Relaxed structures: amorphous Sn31Si30In21Zn18 oxide

A learned potential made each cell by melting and quenching, and DFT then relaxed it at 0 K.

A cell of the glass, with its volume free (In8O63Si11Sn11Zn7), relaxed in r2SCAN+rVV10:
100
Lattice="10.9551 0 0 0 10.9551 0 0 0 10.9551" pbc="T T T"
O 4.326 0.235 0.026
In 0.447 1.321 0.035
In 3.725 6.663 0.107
In 8.996 3.543 0.436
Si 5.298 9.95 0.483
O 3.148 4.284 0.614
O 4.262 8.71 0.638
Sn 10.338 9.431 1.027
O 8.815 5.466 1.223
O 2.343 1.5 1.28
In 1.102 4.774 1.348
O 5.171 2.755 1.416
O 10.934 2.999 1.446
O 5.243 5.958 1.609
In 7.216 6.633 1.629
O 10.362 0.361 1.76
O 8.586 8.622 1.846
O 6.282 10.208 1.788
O 2.373 6.522 1.858
O 8.311 2.381 2.01
Sn 4.341 4.346 2.35
O 0.666 8.669 2.388
Zn 6.559 1.997 2.572
Si 7.427 9.403 2.648
Si 1.305 7.285 2.835
Si 2.437 1.808 2.87
Sn 10.074 1.921 2.971
O 0.212 6.021 2.967
O 2.64 3.478 3.106
O 6.667 8.067 3.322
O 3.669 1.001 3.487
O 1.067 1.591 3.708
O 8.05 10.323 3.764
O 8.382 6.247 4.043
O 5.247 4.256 4.133
O 10.127 3.583 4.166
O 1.942 7.444 4.331
O 6.418 1.717 4.379
O 9.353 1.218 4.736
Sn 10.179 5.497 4.667
Si 7.284 7.255 4.669
Sn 4.711 1.348 5.149
Zn 1.738 2.894 5.183
Si 8.619 10.788 5.222
O 6.012 6.494 5.254
Si 5.23 5.112 5.506
O 1.132 4.797 5.582
O 10.608 7.353 5.638
Si 1.233 7.888 5.708
O 7.845 8.362 5.687
O 3.716 5.521 5.86
O 9.892 9.935 5.86
O 1.677 9.405 6.038
O 3.448 2.53 6.108
In 9.79 2.682 6.136
O 4.621 10.639 6.138
O 7.522 0.141 6.31
O 9.313 4.73 6.371
O 0.69 1.874 6.516
Si 2.281 5.397 6.57
Zn 6.329 9.747 6.699
O 5.899 4.423 6.874
O 1.861 6.961 6.945
Sn 0.456 10.833 7.054
Sn 9.273 8.124 7.186
In 3.41 9.568 7.458
O 7.723 6.649 7.643
O 5.178 8.532 7.585
O 8.3 2.699 7.683
Sn 7.794 4.68 7.679
Zn 2.781 2.07 7.943
O 2.482 4.473 7.879
O 9.84 0.67 7.963
O 10.922 9.069 8.046
O 2.185 0.209 8.057
O 7.939 9.126 8.37
Zn 4.501 4.458 8.536
O 10.215 6.696 8.487
Si 8.784 1.539 8.757
In 6.279 7.51 8.944
O 4.429 2.638 9.105
O 7.477 0.709 9.228
O 2.712 8.648 9.244
Sn 0.927 7.746 9.253
Zn 1.356 4.383 9.461
O 4.944 6.025 9.491
O 8.134 4.649 9.635
Si 7.795 10.118 9.66
O 1.836 2.465 9.829
O 9.61 2.11 10.037
O 1.947 6.21 10.034
O 6.325 9.602 10.22
Sn 9.297 6.27 10.29
O 10.754 4.793 10.562
O 7.549 7.264 10.594
O 9.039 10.133 10.614
Zn 2.736 9.935 10.726
O 0.885 10.232 10.789
Sn 3.716 2.304 10.917
O 10.632 7.717 10.895

A cell of the glass, with its volume free (In8O64Si11Sn12Zn6), relaxed in r2SCAN+rVV10:
101
Lattice="11.0116 0 0 0 11.0116 0 0 0 11.0116" pbc="T T T"
O 6.718 6.57 0.148
O 10.968 5.532 0.173
In 0.632 1.047 0.315
O 0.612 8.679 0.262
O 2.858 7.175 0.428
O 5.359 4.229 0.5
O 8.061 4.243 0.546
O 4.57 9.96 0.675
Si 6.687 5.035 0.841
O 10.66 2.91 0.875
O 8.378 1.072 1.334
O 9.246 7.211 1.273
Si 10.341 6.023 1.557
O 8.281 9.456 1.706
Sn 8.87 2.895 1.866
Sn 10.465 8.899 1.85
O 10.903 10.853 1.945
O 1.859 1.801 1.964
O 2.193 4.59 1.959
Sn 7.36 7.608 1.961
Sn 2.379 6.477 2.163
Si 5.055 9.883 2.24
Si 7.798 10.945 2.277
O 6.191 0.009 2.366
O 6.691 5.67 2.374
O 0.421 6.956 2.393
O 9.842 4.846 2.549
O 5.643 8.403 2.512
Sn 0.824 3.343 2.692
Zn 2.597 0.829 3.321
O 10.243 2.199 3.329
O 7.542 3.292 3.295
O 3.904 10.32 3.316
O 8.336 0.01 3.801
O 8.203 7.159 3.811
O 3.046 7.394 3.765
Sn 10.366 0.269 3.908
O 10.487 9.188 3.868
Sn 7.914 5.101 3.997
O 1.246 3.721 4.589
O 1.206 0.226 4.769
O 3.628 1.625 4.781
O 9.423 4.239 5.05
Sn 4.633 0.004 5.216
O 3.608 5.252 5.175
Si 2.702 6.636 5.173
O 6.125 9.756 5.284
O 6.661 5.839 5.448
O 1.133 6.593 5.425
Zn 2.942 3.301 5.528
O 9.473 1.231 5.635
In 7.267 7.902 5.61
Zn 10.482 8.229 5.619
Si 9.139 2.843 5.871
In 7.802 10.934 6.1
O 7.564 3.032 6.205
In 0.213 4.852 6.186
O 3.116 10.027 6.233
O 8.723 9.124 6.281
Si 1.538 10.674 6.28
O 5.916 1.109 6.378
O 9.77 6.596 6.508
O 3.484 7.222 6.526
O 4.966 3.627 6.603
Sn 5.048 5.677 6.59
O 0.507 9.53 6.735
Si 6.179 2.625 6.919
O 10.164 3.12 7.084
O 1.914 3.949 7.139
O 5.837 7.731 7.237
O 1.526 0.826 7.409
Sn 3.865 8.709 7.826
O 8.211 0.748 8.011
Si 9.701 6.525 8.144
In 10.445 1.486 8.289
O 6.42 2.692 8.549
O 10.712 5.275 8.542
O 4.472 10.583 8.472
O 5.377 5.585 8.576
O 8.174 6.276 8.598
Si 2.001 3.635 8.722
Zn 2.893 0.772 8.848
Zn 0.164 9.458 8.784
O 3.343 2.659 8.933
O 10.477 7.714 8.936
O 2.146 8.505 8.915
Si 7.602 1.668 9.223
Sn 6.555 7.225 9.196
O 0.777 2.818 9.418
O 2.499 4.992 9.51
O 4.759 8.248 9.605
O 10.714 0.046 9.675
O 8.912 2.485 9.684
In 4.623 4.035 9.689
O 7.315 8.992 9.766
In 1.172 6.667 9.86
Sn 5.758 10.146 9.996
Zn 10.176 3.985 10.102
O 6.655 0.855 10.269
O 2.39 0.185 10.585
In 2.644 9.202 10.917

A cell of the glass, with its volume free (In8O63Si11Sn11Zn7), relaxed in r2SCAN+rVV10:
100
Lattice="10.7608 0 0 0 10.7608 0 0 0 10.7608" pbc="T T T"
O 8.299 0.705 0.128
Sn 1.943 2.356 0.066
Zn 8.426 9.44 0.113
O 5.429 1.538 0.176
O 10.752 1.615 0.334
O 6.111 4.108 0.472
O 0.708 6.419 0.601
O 7.72 6.859 0.664
O 10.038 8.821 0.706
O 3.987 9.15 0.764
O 2.555 0.558 0.863
In 0.484 10.391 1.003
O 6.922 9.48 1.366
Sn 6.607 0.711 1.451
O 2.945 5.443 1.725
Sn 1.08 4.87 1.924
O 5.067 6.754 1.885
Zn 0.169 7.755 1.975
O 1.672 2.892 2.096
O 9.957 4.263 2.111
Zn 6.579 3.968 2.275
Sn 6.91 7.62 2.332
O 1.575 9.107 2.337
Sn 3.297 10.1 2.474
O 7.383 2.132 2.618
Si 4.142 5.688 2.781
O 9.907 10.759 2.815
O 5.126 0.238 2.852
O 8.751 8.173 3.096
O 7.304 5.735 3.168
O 4.961 4.391 3.347
O 0.306 6.345 3.408
O 2.171 0.711 3.608
Si 1.703 2.266 3.634
Sn 9.184 5.283 3.585
Si 9.296 9.554 3.761
In 9.004 1.665 3.885
O 3.435 6.36 4.074
O 6.028 8.099 4.17
O 0.218 2.338 4.28
O 8.048 10.422 4.42
O 2.567 3.285 4.48
O 3.526 9.453 4.451
In 5.954 10.245 4.629
O 8.728 3.663 4.695
O 10.55 9.063 4.759
Zn 1.548 10.196 5.076
In 4.412 3.451 5.239
O 9.023 6.405 5.23
Sn 3.786 7.732 5.367
In 6.961 6.749 5.549
Sn 0.151 7.099 5.468
O 5.99 2.153 5.73
O 0.62 5.244 6.019
O 9.244 1.547 6.142
In 10.443 3.366 6.136
Zn 7.491 3.291 6.232
O 1.937 7.895 6.174
O 6.385 4.913 6.349
O 5.422 10.196 6.544
O 3.736 4.763 6.71
O 1.515 0.212 6.813
O 5.066 7.226 6.759
O 3.622 1.853 6.854
O 7.586 8.121 6.913
Zn 1.984 4.85 7.349
O 1.272 2.933 7.413
O 10.317 7.77 7.363
Si 2.139 1.542 7.473
Si 8.858 0.859 7.557
Sn 5.422 1.237 7.551
O 8.841 3.909 7.554
O 9.19 10.051 7.62
Si 8.893 8.494 7.72
O 7.357 1.208 7.983
Sn 5.215 5.161 7.964
Zn 5.374 8.854 8.006
In 1.45 8.255 8.301
O 9.819 1.438 8.741
O 5.462 3.15 8.757
O 1.514 6.154 8.788
O 3.473 8.437 8.878
Si 8.677 4.469 9.047
O 4.936 10.669 8.988
O 2.374 1.301 9.104
O 7.377 5.542 9.064
O 8.536 8.092 9.29
O 9.837 5.52 9.431
O 4.205 5.584 9.527
O 6.019 7.754 9.564
O 1.31 9.652 9.814
Si 7.409 7.008 9.869
Sn 3.242 10.242 9.914
Si 0.587 5.584 9.974
Si 9.343 1.799 10.243
O 8.684 3.287 10.172
Si 5.175 3.089 10.443
O 0.997 4.114 10.559
In 4.228 7.243 10.649
O 3.605 3.303 10.711

A cell of the glass, with its volume free (In8O65Si11Sn12Zn7), relaxed in r2SCAN+rVV10:
103
Lattice="10.9969 0 0 0 10.9969 0 0 0 10.9969" pbc="T T T"
O 3.017 8.753 0.021
Zn 7.079 10.657 0.004
O 9.785 6.581 0.206
O 0.611 4.214 0.285
O 8.374 1.237 0.436
O 2.445 2.279 0.386
Si 2.125 3.857 0.596
O 4.739 6.632 0.697
In 10.638 8.31 1.002
O 6.428 3.217 1.096
O 6.445 9.221 1.113
O 3.266 0.068 1.257
Sn 10.089 1.413 1.442
Si 2.887 9.53 1.439
Zn 10.223 5.054 1.455
O 9.54 10.004 1.651
O 2.069 6.413 1.86
O 6.097 0.671 1.994
O 1.356 9.332 2.057
O 9.71 3.282 2.158
Si 6.004 2.242 2.348
O 2.274 3.856 2.268
Sn 2.837 1.631 2.362
O 0.836 1.157 2.477
Zn 4.597 7.135 2.526
O 3.935 8.988 2.569
O 10.269 6.696 2.679
O 4.483 2.574 2.833
Sn 5.85 9.862 2.908
Si 2.315 5.347 3.034
Si 9.075 10.213 3.218
O 9.386 0.845 3.323
O 3.877 5.566 3.602
Sn 0.971 10.501 3.726
O 6.868 2.49 3.767
O 5.871 7.949 3.755
O 7.643 9.928 3.802
In 8.906 2.891 4.037
O 10.241 9.316 3.997
O 2.686 0.547 4.073
Si 9.71 6.505 4.169
O 1.39 5.326 4.286
O 8.268 7.152 4.401
O 9.66 4.874 4.56
O 5.198 10.703 4.712
Si 6.759 7.244 4.914
O 6.113 5.731 4.963
O 1.93 9.139 5.022
Zn 6.027 1.401 5.176
Si 4.497 5.582 5.155
O 10.634 6.977 5.477
Sn 3.428 10.414 5.642
O 0.265 10.938 5.579
O 1.089 3.002 5.798
O 4.319 4.149 5.924
Sn 0.284 4.856 5.858
O 3.951 6.899 5.897
O 9.377 2.329 5.978
Sn 0.015 8.936 6.059
O 6.64 7.935 6.396
Zn 0.146 1.481 6.627
O 3.415 1.071 6.789
O 7.601 4.117 6.785
O 6.072 1.883 6.988
In 2.698 3.21 7.051
O 1.769 5.476 7.084
Si 8.896 3.278 7.239
O 9.546 9.375 7.313
O 3.917 9.455 7.361
Sn 5.779 3.967 7.536
O 10.137 4.364 7.477
Sn 4.87 7.585 7.572
O 1.128 8.132 7.569
Si 1.694 6.701 8.136
O 0.764 0.246 8.233
O 5.281 5.747 8.208
In 7.919 8.37 8.187
Sn 4.796 1.078 8.392
O 8.83 2.246 8.5
O 4.168 3.01 8.496
O 1.308 3.051 8.705
O 8.659 6.558 8.764
O 3.132 7.285 8.756
O 5.958 8.423 9.025
In 2.287 9.424 9.028
In 10.104 10.411 9.25
O 6.447 3.823 9.447
Zn 10.965 4.435 9.368
O 3.247 0.279 9.481
O 1.045 6.169 9.515
Sn 1.605 1.417 9.714
O 6.262 0.998 9.754
O 8.319 9.693 9.798
Sn 7.726 2.562 10.161
Si 8.612 5.943 10.238
O 0.475 9.138 10.219
O 9.034 4.32 10.295
O 10.918 1.002 10.674
O 3.309 4.632 10.829
In 2.749 6.677 10.866
Zn 6.129 7.832 10.869
In 5.505 4.821 10.973
O 7.188 6.144 10.996

A cell of the glass, with its volume free (In8O62Si11Sn11Zn6), relaxed in r2SCAN+rVV10:
98
Lattice="10.7051 0 0 0 10.7051 0 0 0 10.7051" pbc="T T T"
O 8.964 5.55 0.096
O 2.884 7.174 0.186
O 4.588 9.249 0.229
O 4.78 1.222 0.258
O 6.302 6.892 0.27
O 10.501 0.916 0.666
O 0.59 4.391 0.659
O 6.092 3.51 0.792
Si 10.194 5.478 1.137
Si 5.681 2.05 1.326
Sn 1.739 8.282 1.312
O 8.792 3.17 1.519
O 3.518 4.519 1.508
O 0.32 6.825 1.641
Zn 5.858 8.375 1.551
O 6.98 1.143 1.67
O 1.725 2.122 1.689
In 5.509 5.307 1.711
O 8.754 9.835 1.731
Si 0.77 0.858 2
O 1.628 10.157 2.184
O 4.896 7.056 2.487
Si 7.628 10.641 2.516
O 4.819 2.263 2.678
O 9.699 5.195 2.731
Sn 2.645 3.431 2.922
Si 8.636 3.9 2.922
O 6.468 9.568 2.953
O 7.171 4.6 3.322
O 2.009 7.905 3.33
O 10.587 0.711 3.351
O 1.813 5.02 3.797
Sn 0.468 6.403 3.944
Zn 3.88 7.57 3.967
O 7.969 0.425 4.069
O 1.796 2.231 4.345
Si 4.985 2.233 4.346
O 9.077 3.127 4.278
O 10.072 8.048 4.292
In 0.932 9.596 4.289
O 4.748 0.644 4.593
O 3.95 3.47 4.563
Sn 9.598 1.342 5.028
Sn 6.429 10.052 5.033
O 6.351 2.644 5.092
O 4.423 6.128 5.115
O 5.042 8.648 5.284
Sn 7.014 4.457 5.46
O 10.017 5.739 5.51
O 7.205 6.481 5.523
Zn 2.923 5.165 5.572
O 10.323 10.264 5.748
Si 1.795 2.507 5.934
O 1.721 6.914 5.858
O 2.438 9.507 5.893
Sn 8.94 7.455 5.964
O 7.829 9.087 6.232
O 0.351 1.909 6.389
Zn 4.003 10.633 6.39
O 1.773 4.022 6.55
Sn 5.43 7.081 6.523
O 2.98 1.667 6.73
O 5.928 0.132 6.79
O 8.558 1.509 6.776
Si 2.208 8.125 6.825
O 8.339 4.072 6.902
O 5.627 4.97 7.008
In 0.024 5.039 7.4
O 3.624 7.751 7.597
In 0.479 10.689 7.605
Si 8.661 2.78 7.839
O 0.997 8.628 7.794
O 9.167 6.706 7.867
In 7.526 0.052 8.036
O 6.251 7.562 8.302
O 10.071 3.31 8.544
O 5.021 2.923 8.566
Si 5.455 4.466 8.579
Sn 3.33 1.883 8.734
O 4.182 0.064 8.788
O 9.466 10.614 8.815
O 1.032 5.939 8.958
O 1.512 0.98 9.058
O 7.792 2.218 9.071
O 6.93 4.806 9.244
Zn 0.06 7.571 9.193
O 4.344 5.428 9.305
Sn 7.748 6.666 9.502
O 2.368 3.306 9.641
In 4.544 7.534 9.634
O 6.691 10.301 9.862
O 8.938 8.154 10.011
Si 5.123 10.553 10.11
In 0.513 2.55 10.195
In 2.433 5.185 10.401
Zn 7.864 3.513 10.554
O 0.64 9.005 10.555
Sn 9.554 9.913 10.651

A cell of the glass, with its volume free (In6O62Si11Sn12Zn7), relaxed in r2SCAN+rVV10:
98
Lattice="10.8415 0 0 0 10.8415 0 0 0 10.8415" pbc="T T T"
O 7.734 1.059 0.149
Sn 9.78 1.654 0.063
O 2.863 1.702 0.302
O 9.21 5.949 0.339
O 1.159 6.344 0.436
Si 6.04 8.164 0.433
Sn 0.753 9.751 0.384
Sn 3.926 0.066 0.846
Sn 7.42 5.381 0.792
O 2.65 9.233 0.765
O 9.553 3.335 1.135
Zn 5.436 3.216 1.246
O 4.291 4.842 1.218
Sn 10.752 4.983 1.154
O 5.607 9.539 1.217
O 1.6 3.802 1.299
O 0.14 0.695 1.416
O 5.432 1.317 1.38
O 6.549 7.01 1.44
Sn 7.017 0.129 1.882
O 8.392 9.56 2.088
O 7.098 4.094 2.284
O 0.412 9.08 2.263
O 3.249 10.801 2.744
O 8.535 1.245 2.772
In 2.597 8.684 2.834
Sn 3.243 4.7 2.85
Sn 9.914 10.53 2.875
O 2.177 6.542 3
O 10.248 5.108 3.111
In 8.952 3.276 3.216
O 4.574 3.136 3.333
O 6.216 0.278 3.734
O 4.419 8.295 3.858
In 4.292 1.18 3.989
Zn 6.095 4.361 4.029
O 4.584 5.58 4.145
O 1.863 4.206 4.164
O 10.366 2.138 4.336
Sn 0.802 5.945 4.326
O 10.566 7.618 4.656
Si 4.907 7.054 4.771
O 1.934 9.189 4.814
O 10.296 10.248 4.841
Zn 1.205 2.613 4.926
O 7.823 4.104 4.882
O 6.528 6.865 4.976
Si 0.407 8.965 5.265
Si 6.549 10.801 5.321
O 2.82 1.652 5.408
O 7.568 9.533 5.442
Zn 3.663 9.299 5.747
O 4.999 10.73 5.813
In 9.314 1.327 5.905
O 7.32 1.236 5.953
O 1.316 5.953 6.243
O 4.201 7.33 6.211
Sn 7.673 7.767 6.255
Si 8.325 4.52 6.389
O 8.884 6.146 6.429
O 9.541 3.512 6.742
Si 3.03 2.277 6.903
O 0.368 8.688 6.887
O 4.225 3.362 7.041
O 1.615 3.142 7.087
Zn 10.631 6.702 7.176
O 10.6 0.777 7.39
O 7.077 4.607 7.381
O 3.302 9.358 7.689
In 2.425 5.032 7.799
O 6.447 8.255 7.825
O 3.132 1.159 8.01
O 8.865 8.704 7.98
Zn 10.727 2.717 8.127
In 4.393 7.679 8.294
Sn 10.649 9.892 8.372
Sn 5.627 3.901 8.471
O 4.498 5.533 8.481
O 7.363 10.705 8.65
Si 3.123 10.575 8.729
O 0.243 5.753 8.786
Si 7.485 9.116 8.797
O 6.059 2.047 8.942
O 8.823 2.147 9.117
O 2.497 6.875 9.105
Si 7.418 1.325 9.37
O 1.595 10.461 9.36
O 2.753 4.012 9.711
Si 0.994 6.826 9.748
O 0.266 8.293 9.778
O 4.317 10.479 9.793
O 0.556 2.595 10
O 9.966 10.538 10.148
O 7.296 8.586 10.288
O 6.314 4.298 10.396
O 4.858 7.535 10.358
Zn 3.812 5.752 10.46
Si 2.013 2.984 10.735
